Relaxed structures from a DFT study of interstitial H near the interface of amorphous HfO2 on amorphous InGaZnO4

They can include metastable forms and reference structures, such as a clean host or a free molecule. Learned potentials proposed many of the starting structures, and made any amorphous part.

A periodic cell (Ga20HHf40In20O160Zn20, net moment 1 μB), relaxed in HSE06:
261
Lattice="11 0 0 0 11 0 0 0 26.3517" pbc="T T T"
O 7.937 1.109 0.05
O 6.051 8.443 0.119
In 1.716 9.356 0.247
O 4.361 5.734 0.369
O 5.206 0.133 0.481
O 3.425 8.304 0.645
Ga 0.832 4.322 0.709
O 10.366 5.585 0.807
In 9.63 2.07 0.94
Zn 5.231 2.075 1.044
O 0.208 7.941 1.169
O 7.676 9.828 1.516
O 7.171 5.412 1.639
Zn 6.922 7.44 1.566
In 4.862 9.596 1.802
In 1.908 1.036 1.948
O 0.711 2.788 1.945
In 9.695 9.484 1.899
O 0.766 10.267 1.903
O 1.81 5.345 1.994
Zn 7.277 0.634 2.094
Ga 8.993 5.487 2.124
In 3.627 6.595 2.094
O 3.642 2.182 2.262
O 8.722 7.409 2.316
O 6.608 2.449 2.392
Ga 0.674 6.777 2.539
O 9.236 3.664 2.577
O 9.261 0.88 2.707
O 5.282 7.762 2.768
O 3.241 10.467 2.832
Zn 3.04 3.854 2.941
Zn 6.274 4.256 3.033
O 2.06 7.774 3.196
O 5.853 10.857 3.408
O 4.542 5.018 3.454
O 10.432 5.907 3.614
Ga 1.728 9.602 3.591
In 0.066 3.818 3.74
Zn 4.271 0.972 3.768
Zn 8.214 2.462 3.877
O 10.213 9.208 3.947
O 1.225 0.558 4.125
O 7.439 5.806 4.536
In 8.975 7.502 4.503
In 10.19 0.279 4.594
O 1.944 3.932 4.556
In 5.675 7.064 4.677
O 7.167 8.557 4.914
Ga 6.791 10.306 4.861
O 10.165 2.608 5.142
O 6.845 3.191 5.051
O 8.188 0.521 5.258
O 3.732 6.582 5.386
O 2.113 9.399 5.437
O 3.745 1.709 5.476
In 3.407 4.571 5.797
Ga 6.983 4.743 6.05
In 2.006 0.577 6.114
Zn 5.448 2.262 6.165
Ga 2.93 7.965 6.244
O 5.978 0.01 6.378
H 6.234 6.421 6.428
O 9.771 7.46 6.451
O 10.949 10.689 6.506
O 4.604 8.552 6.844
Zn 0.248 8.755 6.765
Ga 10.597 3.036 6.885
O 5.251 4.267 6.883
Ga 7.766 0.849 7.064
O 8.204 4.849 7.443
O 10.932 4.752 7.43
O 1.643 7.448 7.419
Ga 4.787 10.213 7.519
O 0.97 1.915 7.555
Ga 9.605 6.064 7.589
O 9.217 2.107 7.744
Zn 5.547 7.126 7.739
O 6.579 2.08 7.777
O 2.834 4.336 7.804
O 3.067 10.792 7.806
O 8.485 10.547 8.143
Zn 1.506 5.71 8.285
In 10.43 0.411 8.451
O 7.19 7.297 8.738
Ga 4.585 4.386 8.769
Zn 2.118 2.774 8.86
In 7.88 3.34 8.946
O 0.54 9.562 8.875
O 4.504 6.265 9.142
O 5.668 10.42 9.137
O 10.193 6.664 9.335
In 7.594 9.177 9.33
Ga 2.313 9.976 9.326
Zn 5.567 1.381 9.36
O 4.086 2.627 9.439
O 6.235 4.43 9.914
O 3.642 8.809 9.894
Ga 10.871 8.324 10.091
O 2.083 5.65 10.183
O 10.085 0.933 10.418
O 7.116 1.878 10.397
O 2.226 0.284 10.545
In 6.325 6.523 10.522
Ga 3.159 7.091 10.494
O 8.99 3.916 10.642
O 1.451 2.838 10.7
O 9.261 9.019 10.66
Ga 9.583 5.663 10.79
Ga 4.926 9.773 10.927
O 1.387 8.083 11.097
O 6.459 8.723 11.075
In 8.368 0.649 11.445
In 3.309 1.896 11.419
O 5.068 0.616 11.485
Zn 0.618 0.529 11.564
Ga 1.677 4.447 11.565
O 8.152 6.419 11.632
Zn 6.805 3.364 11.706
O 4.547 6.755 11.812
O 10.934 5.17 11.926
O 3.473 3.96 12.052
In 9.859 3.253 12.517
In 8.655 8.472 12.613
O 0.115 9.933 12.616
O 4.33 9.611 12.702
Ga 4.441 5.238 12.837
O 7.98 2.185 12.932
Ga 1.027 8.363 12.959
O 6.167 4.548 13.11
O 8.005 10.508 13.072
O 10.857 1.595 13.159
O 2.736 1.127 13.292
O 2.004 6.735 13.437
O 10.4 7.462 13.369
Zn 5.6 8.401 13.429
O 1.215 3.941 13.542
Zn 7.739 5.821 13.685
O 7.248 7.673 13.841
O 9.391 4.633 14.014
Zn 10.332 10.799 14.049
Hf 0.248 5.729 14.121
Zn 3.279 10.407 14.113
Hf 1.505 2.175 14.444
Hf 7.452 1.004 14.661
O 4.256 5.558 14.665
O 1.891 8.93 14.673
O 5.701 2.301 15.094
Hf 3.003 7.183 15.222
O 4.723 8.278 15.228
Hf 5.652 4.28 15.391
O 9.005 10.948 15.433
O 0.72 0.371 15.509
O 7.332 5.231 15.642
O 8.493 2.406 15.729
O 6.111 10.871 15.735
O 2.937 2.682 15.837
O 1.67 5.701 15.809
O 0.168 2.847 15.912
O 10.224 6.054 15.903
O 3.38 10.783 16.035
Hf 9.18 4.329 16.183
Hf 4.552 1.304 16.531
Hf 10.064 1.235 16.596
Hf 5.833 9.065 16.741
Hf 1.342 9.779 16.706
O 7.519 8.102 16.924
O 2.416 7.913 17.089
O 10.826 8.307 17.111
O 5.392 4.324 17.326
Hf 0.611 6.451 17.42
Hf 1.785 3.396 17.459
O 10.888 4.371 17.641
O 10.515 10.649 17.809
O 8.302 4.674 17.944
O 5.083 7.441 17.856
O 5.875 1.51 18.046
Hf 6.755 6.152 18.147
Hf 9.059 8.804 18.119
O 9.343 2.013 18.303
O 3.491 2.319 18.256
O 2.287 10.303 18.336
O 2.111 5.191 18.529
O 5.13 9.951 18.498
O 1.049 2.003 18.61
O 7.988 10.447 18.564
Hf 3.562 8.543 19.001
Hf 5.24 3.253 19.15
O 8.134 7.237 19.188
Hf 9.84 3.803 19.291
O 10.6 6.18 19.297
Hf 9.69 0.437 19.644
Hf 6.333 0.284 19.741
Hf 2.571 0.883 19.674
O 5.84 5.344 19.683
O 1.683 7.813 19.665
O 10 9.019 19.949
O 6.856 2.555 20.182
Hf 1.385 5.806 20.348
O 4.575 1.306 20.364
O 8.637 4.806 20.503
O 0.548 0.204 20.6
O 4.28 7.636 20.636
O 3.015 9.963 20.601
O 9.736 2.224 20.734
O 0.43 4.072 20.704
O 4.187 3.862 20.778
O 8.123 0.201 20.926
Hf 9.265 6.706 20.888
Hf 0.811 9.159 21.02
O 2.285 2.036 21.376
O 6.006 9.95 21.432
Hf 4.68 5.758 21.575
O 0.169 7.058 21.72
Hf 7.556 3.597 21.752
Hf 0.394 2.274 21.875
O 7.945 7.852 21.864
O 2.556 5.966 21.954
Hf 4.199 9.269 22.243
Hf 4.146 2.364 22.309
O 6.513 5.252 22.27
Hf 7.914 9.799 22.387
O 2.088 8.722 22.587
O 10.093 9.574 22.561
O 4.063 0.269 22.843
O 8.945 5.613 22.823
O 6.189 2.472 22.891
O 5.085 7.428 23.07
O 8.781 2.874 23.204
O 4.15 4.311 23.188
O 0.606 0.839 23.448
Hf 1.544 6.989 23.419
O 0.439 3.419 23.523
Hf 7.269 6.751 23.557
O 8.535 0.128 24.015
O 7.251 8.799 24.109
O 3.26 2.149 24.295
Hf 9.696 4.441 24.323
Hf 10.418 10.419 24.367
Hf 7.379 2 24.542
O 3.991 9.314 24.489
O 6.146 0.346 24.588
O 0.112 6.044 24.556
O 2.962 6.376 24.666
Hf 4.152 0.281 24.878
O 5.912 5.906 24.872
O 0.642 8.65 24.901
Hf 1.204 2.068 24.998
Hf 3.952 4.365 25.146
O 8.535 6.429 25.203
Hf 4.591 7.458 25.273
O 8.156 3.698 25.458
O 5.495 3.119 25.771
Hf 10.192 7.287 25.847
Hf 7.303 10.053 25.794
O 10.848 0.763 25.929
O 10.69 3.302 25.91
O 9.327 9.255 25.896
O 2.214 3.719 25.988
O 2.411 0.402 26.14
Zn 6.737 4.769 26.237

A periodic cell (Ga20Hf40In20O160Zn20), relaxed in r2SCAN:
260
Lattice="11 0 0 0 11 0 0 0 26.3517" pbc="T T T"
O 7.888 1.079 0.062
O 6.034 8.41 0.134
In 1.714 9.322 0.236
O 4.388 5.686 0.43
O 5.193 0.11 0.46
Ga 0.829 4.351 0.697
O 3.415 8.256 0.673
O 10.322 5.587 0.839
In 9.57 2.125 0.912
Zn 5.225 2.048 1.01
O 0.179 7.944 1.181
O 7.626 9.797 1.541
Zn 6.932 7.493 1.616
O 7.134 5.423 1.746
In 4.832 9.587 1.799
In 1.875 1.042 1.896
In 9.684 9.547 1.899
O 0.758 10.272 1.88
O 0.713 2.832 1.958
O 1.79 5.377 1.981
Zn 7.268 0.629 2.056
O 3.631 2.179 2.191
Ga 8.978 5.512 2.171
In 3.636 6.566 2.17
O 6.609 2.44 2.37
O 8.706 7.433 2.395
O 9.199 3.673 2.625
Ga 0.656 6.794 2.556
O 9.27 0.848 2.666
O 5.292 7.775 2.807
O 3.219 10.477 2.825
Zn 2.907 3.794 2.888
Zn 6.157 4.203 3.009
O 2.036 7.787 3.225
O 5.824 10.913 3.378
O 4.443 4.876 3.494
Ga 1.675 9.622 3.587
Zn 4.225 1.006 3.721
O 10.406 5.933 3.652
In 0.051 3.842 3.762
Zn 8.159 2.473 3.876
O 10.313 9.272 3.954
O 1.251 0.625 4.106
In 10.217 0.364 4.608
O 1.92 3.995 4.564
In 9.056 7.596 4.566
In 5.721 7.368 4.792
Ga 6.834 10.471 4.813
O 7.389 6.098 4.88
O 7.29 8.753 4.941
O 6.749 3.323 4.997
O 8.185 0.718 5.237
O 10.161 2.642 5.178
O 3.788 6.656 5.221
O 3.75 1.884 5.404
O 2.181 9.458 5.414
In 3.571 4.597 5.639
In 2.056 0.626 6.104
Zn 5.495 2.136 6.083
Ga 7.101 4.754 6.102
Ga 2.979 7.986 6.155
O 5.928 0.109 6.293
O 9.879 7.529 6.494
O 0.005 10.747 6.504
O 4.788 8.459 6.7
Zn 0.337 8.818 6.83
Ga 10.669 3.089 6.904
O 5.454 5.018 6.96
Ga 7.841 0.962 7.106
O 0.07 4.8 7.428
O 8.368 4.855 7.431
O 1.774 7.48 7.404
O 1.048 1.959 7.544
Ga 4.882 10.145 7.466
Ga 9.739 6.105 7.606
O 6.591 2.234 7.677
O 3.007 4.364 7.671
Zn 5.499 6.954 7.736
O 3.148 10.704 7.726
O 9.288 2.154 7.772
O 8.552 10.582 8.075
Zn 1.675 5.719 8.236
In 10.508 0.45 8.486
O 7.164 7.275 8.636
Zn 2.208 2.825 8.824
Ga 4.632 4.45 8.825
O 0.582 9.543 8.838
In 7.933 3.407 8.963
O 5.809 10.397 8.996
O 4.484 6.311 9.249
In 7.586 9.183 9.242
O 10.233 6.717 9.348
Ga 2.378 9.969 9.291
Zn 5.585 1.342 9.421
O 4.139 2.691 9.36
O 6.278 4.471 9.938
O 3.702 8.848 9.924
Ga 10.886 8.373 10.114
O 2.115 5.662 10.158
O 7.232 1.911 10.301
O 2.132 0.347 10.4
O 10.117 0.957 10.448
In 6.339 6.582 10.535
O 1.474 2.865 10.644
O 9.101 3.953 10.604
Ga 3.159 7.137 10.555
O 9.251 9.072 10.63
Ga 9.647 5.698 10.797
O 1.409 8.097 11.114
O 6.481 8.763 11.064
Ga 4.911 9.83 11.09
O 5.014 0.662 11.243
In 8.355 0.59 11.399
In 3.32 1.854 11.377
Ga 1.7 4.448 11.54
Zn 0.643 0.503 11.594
O 8.184 6.436 11.612
Zn 6.755 3.282 11.693
O 10.984 5.196 11.941
O 4.568 6.743 11.867
O 3.485 3.931 12.032
In 9.855 3.213 12.466
In 8.598 8.445 12.589
O 0.133 9.917 12.623
Ga 4.457 5.192 12.836
O 4.221 9.399 12.763
O 7.946 2.144 12.905
Ga 1.03 8.342 12.988
O 6.183 4.494 13.105
O 8.022 10.486 13.078
O 2.669 1.051 13.248
O 10.823 1.555 13.174
O 2.006 6.702 13.441
O 10.384 7.443 13.362
O 1.216 3.898 13.539
Zn 5.509 8.222 13.452
Zn 7.753 5.767 13.669
O 7.208 7.599 13.836
O 9.386 4.592 13.991
Zn 10.272 10.754 14.034
Hf 0.246 5.696 14.108
Zn 3.291 10.364 14.104
Hf 1.486 2.13 14.428
Hf 7.436 0.976 14.649
O 4.255 5.514 14.667
O 1.854 8.874 14.724
O 5.683 2.264 15.078
Hf 2.991 7.135 15.242
O 4.715 8.205 15.304
Hf 5.657 4.245 15.385
O 8.98 10.906 15.449
O 0.693 0.332 15.521
O 7.335 5.202 15.644
O 8.47 2.376 15.725
O 6.098 10.841 15.738
O 2.922 2.637 15.825
O 1.668 5.64 15.827
O 0.142 2.819 15.905
O 10.216 6.027 15.895
O 3.365 10.745 16.022
Hf 9.182 4.295 16.177
Hf 4.534 1.271 16.517
Hf 10.046 1.202 16.597
Hf 1.319 9.742 16.698
Hf 5.829 9.044 16.755
O 7.517 8.076 16.919
O 2.401 7.86 17.119
O 10.806 8.278 17.123
O 5.379 4.296 17.325
Hf 1.769 3.37 17.443
Hf 0.599 6.421 17.425
O 10.879 4.346 17.641
O 10.477 10.621 17.84
O 8.299 4.65 17.949
O 5.081 7.417 17.904
O 5.855 1.483 18.042
Hf 6.739 6.125 18.145
Hf 9.043 8.781 18.129
O 9.325 2.012 18.308
O 3.468 2.294 18.256
O 2.271 10.276 18.331
O 2.108 5.155 18.543
O 5.103 9.932 18.516
O 1.024 1.972 18.6
O 7.961 10.424 18.581
Hf 3.542 8.511 18.999
Hf 5.212 3.23 19.141
O 8.106 7.208 19.19
Hf 9.817 3.82 19.297
O 10.585 6.135 19.307
Hf 9.648 0.454 19.644
Hf 6.301 0.261 19.744
Hf 2.543 0.858 19.663
O 5.828 5.31 19.693
O 1.663 7.786 19.682
O 9.975 8.903 19.982
O 6.834 2.523 20.168
O 4.547 1.281 20.368
Hf 1.383 5.776 20.357
O 8.62 4.814 20.532
O 0.492 0.182 20.601
O 2.976 9.938 20.612
O 0.426 4.042 20.709
O 4.261 7.613 20.652
O 9.671 2.24 20.766
O 4.152 3.84 20.776
O 8.099 0.187 20.941
Hf 9.256 6.73 20.895
Hf 0.79 9.133 21.033
O 2.254 2.004 21.375
O 5.973 9.932 21.447
Hf 4.675 5.729 21.572
Hf 7.546 3.551 21.734
O 0.161 7.027 21.748
Hf 0.365 2.262 21.872
O 7.897 7.844 21.866
O 2.549 5.938 21.975
Hf 4.17 9.234 22.244
Hf 4.117 2.342 22.303
O 6.508 5.212 22.28
Hf 7.882 9.792 22.403
O 2.07 8.693 22.608
O 10.063 9.553 22.577
O 4.017 0.238 22.838
O 6.156 2.439 22.876
O 8.949 5.646 22.859
O 5.071 7.393 23.087
O 4.142 4.294 23.196
O 8.719 2.891 23.261
Hf 1.529 6.956 23.435
O 0.589 0.824 23.45
O 0.404 3.412 23.519
Hf 7.247 6.729 23.559
O 8.509 0.117 24.03
O 7.226 8.774 24.129
O 3.248 2.139 24.297
Hf 9.662 4.443 24.352
Hf 10.391 10.419 24.373
O 3.965 9.279 24.512
O 6.119 0.323 24.566
Hf 7.304 2.019 24.576
O 0.099 6.024 24.602
O 2.95 6.338 24.703
Hf 4.123 0.257 24.863
O 5.893 5.855 24.888
O 0.61 8.633 24.901
Hf 1.185 2.07 24.992
Hf 3.967 4.341 25.155
O 8.492 6.402 25.248
Hf 4.578 7.425 25.294
O 8.172 3.67 25.576
O 5.537 3.072 25.734
Hf 7.266 10.036 25.793
O 10.813 0.79 25.937
O 10.701 3.327 25.912
Hf 10.16 7.285 25.865
O 9.298 9.259 25.923
O 2.221 3.707 26
O 2.385 0.383 26.119
Zn 6.755 4.809 26.296
